Relaxed structures: Fm-3m Al(111) on P63/mmc Co(0001)

3 cells of Al(111) on 4 of Co(0001), with [11-2] along [11-20]; the film is strained by +1.2% and +1.2% in the plane and −0.8% along its normal. The learned potential PET-MAD placed the film on the substrate, for up to three pairs of terminations. DFT then relaxed up to 6 Å on each side of the interface, with the rest of the substrate held and the rest of the film rigid, and the same atoms of each slab alone.

The interface (Al18Co24), relaxed in r2SCAN+rVV10:
42
Lattice="4.9325 0 0 -2.4663 4.2717 0 0 0 38.4" pbc="T T F"
Co 0 1.424 7.491
Co 2.466 1.424 7.491
Co -1.233 3.56 7.491
Co 1.233 3.56 7.491
Co 1.233 0.712 9.492
Co 3.699 0.712 9.492
Co 0 2.848 9.492
Co 2.466 2.848 9.492
Co 0 1.424 11.493
Co 2.466 1.424 11.493
Co -1.233 3.56 11.493
Co 1.233 3.56 11.493
Co 1.232 0.711 13.451
Co 3.705 0.713 13.451
Co 0.002 2.842 13.452
Co 2.467 2.846 13.457
Co 2.463 1.405 15.5
Co -1.222 3.565 15.501
Co 1.211 3.572 15.501
Co -0.001 1.423 15.554
Co 2.456 2.846 17.343
Co 1.235 0.693 17.528
Co 3.696 0.722 17.527
Co 0.008 2.846 17.53
Al 2.5 0 19.581
Al 0.034 1.42 19.584
Al 2.517 2.845 19.627
Al 4.135 0.005 21.869
Al 1.666 1.405 21.87
Al -0.774 2.839 21.872
Al 3.308 1.397 24.174
Al 0.842 2.821 24.174
Al -1.624 4.245 24.174
Al 0.02 1.397 26.453
Al 2.486 2.821 26.453
Al 0.02 4.245 26.453
Al 1.669 1.393 28.727
Al -0.798 2.817 28.727
Al 1.669 4.241 28.727
Al 3.314 1.387 31.028
Al 0.848 2.811 31.028
Al -1.618 4.235 31.028

The strained slab of Fm-3m Al(111) alone (Al18), relaxed in r2SCAN+rVV10:
18
Lattice="4.9325 0 0 -2.4663 4.2717 0 0 0 25.6" pbc="T T F"
Al 2.51 0.019 6.99
Al 0.044 1.443 6.99
Al 2.51 2.867 6.99
Al 1.671 1.414 9.326
Al -0.795 2.838 9.326
Al 1.671 4.262 9.326
Al 3.316 1.414 11.661
Al 0.849 2.838 11.661
Al -1.617 4.262 11.661
Al 0.027 1.414 13.939
Al 2.494 2.838 13.939
Al 0.027 4.262 13.939
Al 1.676 1.41 16.214
Al -0.79 2.834 16.214
Al 1.676 4.258 16.214
Al 3.322 1.404 18.515
Al 0.855 2.828 18.515
Al -1.611 4.252 18.515
